Relaxed surfaces of La3Pd3Sb4 (I-43d)

Miller indices refer to the conventional cell with roughly a = 10.1 Å. A slab's termination, or an adsorbate's site, needn't be the most stable one. Unless it was free, the lattice is the bulk crystal's, which may come from another functional.

A (110) slab with O added as an adsorbate (12 La, 1 O, 12 Pd and 16 Sb atoms), relaxed in RPBE with the first 21 atoms held:
41
Lattice="8.7983 0 0 -2.9328 8.2951 0 0 0 30.0076" pbc="T T F"
Sb 3.3 8.242 7.04
Pd 5.072 2.324 7.616
Sb 2.564 3.415 7.638
La 5.121 5.483 7.708
Pd 2.129 6.043 8.225
La -0.549 2.226 8.502
Sb -0.553 5.599 8.853
La 3.638 0.458 9.384
Pd -2.239 7.727 9.45
Sb 3.843 7.651 9.982
Sb 5.333 3.42 10.199
Pd -0.767 3.723 11.031
La 2.15 4.76 11.039
Sb 0.96 1.507 11.351
Pd 3.627 2.117 11.971
La 6.564 6.269 11.978
Sb 1.001 7.684 12.596
La 6.586 1.614 12.864
Pd 3.612 6.785 12.951
Sb 4.333 4.2 13.721
Sb -0.067 4.2 13.786
La 2.198 1.677 14.631
Pd -0.773 6.77 14.558
Sb 5.412 7.74 14.856
Pd 8.021 2.131 15.538
La 2.203 6.361 15.548
Sb 5.276 1.467 16.343
La 6.558 4.719 16.387
Pd 3.651 3.749 16.546
Sb -0.496 7.673 17.219
Sb 0.965 3.436 17.367
La 8.187 0.547 18.128
Sb 4.058 5.9 18.368
Pd 1.956 7.895 18.431
Pd -2.037 6.084 19.123
La 4.207 2.784 19.553
Sb 7.543 3.509 19.691
Pd 1.083 2.125 19.893
Sb -0.44 8.112 20.145
La 1.426 5.289 20.254
O 2.841 3.79 20.912

A (110) slab with O added as an adsorbate (12 La, 1 O, 12 Pd and 16 Sb atoms), relaxed in RPBE with the first 21 atoms held:
41
Lattice="8.7983 0 0 -2.9328 8.2951 0 0 0 30.0076" pbc="T T F"
Sb 3.3 8.242 7.04
Pd 5.072 2.324 7.616
Sb 2.564 3.415 7.638
La 5.121 5.483 7.708
Pd 2.129 6.043 8.225
La -0.549 2.226 8.502
Sb -0.553 5.599 8.853
La 3.638 0.458 9.384
Pd -2.239 7.727 9.45
Sb 3.843 7.651 9.982
Sb 5.333 3.42 10.199
Pd -0.767 3.723 11.031
La 2.15 4.76 11.039
Sb 0.96 1.507 11.351
Pd 3.627 2.117 11.971
La 6.564 6.269 11.978
Sb 1.001 7.684 12.596
La 6.586 1.614 12.864
Pd 3.612 6.785 12.951
Sb 4.333 4.2 13.721
Sb -0.067 4.2 13.786
Pd -0.828 6.789 14.545
La 2.201 1.62 14.661
Sb 5.369 7.664 14.966
Pd 8.031 2.097 15.523
La 2.109 6.288 15.487
Sb 5.33 1.552 16.234
Pd 3.674 3.802 16.498
La 6.656 4.724 16.466
Sb 0.98 3.458 17.253
Sb -0.531 7.703 17.479
Pd 2.158 7.761 18.082
La 8.088 0.66 18.173
Sb 4.055 5.851 18.338
La 3.868 2.607 19.226
Pd 6.616 6.145 19.226
La 0.992 5.507 19.841
Pd 0.707 2.342 19.934
Sb 7.088 3.569 19.966
O 3.134 4.657 19.967
Sb 2.013 0.01 20.404

A (110) slab (12 La, 12 Pd and 16 Sb atoms), relaxed in RPBE with the first 21 atoms held:
40
Lattice="8.7983 0 0 -2.9328 8.2951 0 0 0 30.0076" pbc="T T F"
Sb 3.3 8.242 7.04
Pd 5.072 2.324 7.616
Sb 2.564 3.415 7.638
La 5.121 5.483 7.708
Pd 2.129 6.043 8.225
La -0.549 2.226 8.502
Sb -0.553 5.599 8.853
La 3.638 0.458 9.384
Pd -2.239 7.727 9.45
Sb 3.843 7.651 9.982
Sb 5.333 3.42 10.199
Pd -0.767 3.723 11.031
La 2.15 4.76 11.039
Sb 0.96 1.507 11.351
Pd 3.627 2.117 11.971
La 6.564 6.269 11.978
Sb 1.001 7.684 12.596
La 6.586 1.614 12.864
Pd 3.612 6.785 12.951
Sb 4.333 4.2 13.721
Sb -0.067 4.2 13.786
La 2.189 1.615 14.644
Pd -0.787 6.785 14.56
Sb 5.4 7.685 14.913
Pd 8.025 2.118 15.534
La 2.167 6.268 15.533
Sb 5.356 1.499 16.154
Pd 3.637 3.718 16.481
La 6.55 4.757 16.471
Sb 0.94 3.415 17.311
Sb -0.551 7.649 17.522
La 8.039 0.461 18.127
Pd 2.164 7.723 18.067
Sb 3.854 5.6 18.656
La 3.857 2.225 19.007
Pd 6.538 6.049 19.279
La 0.728 5.483 19.799
Pd 0.687 2.329 19.894
Sb 6.971 3.417 19.861
Sb -1.096 8.242 20.473
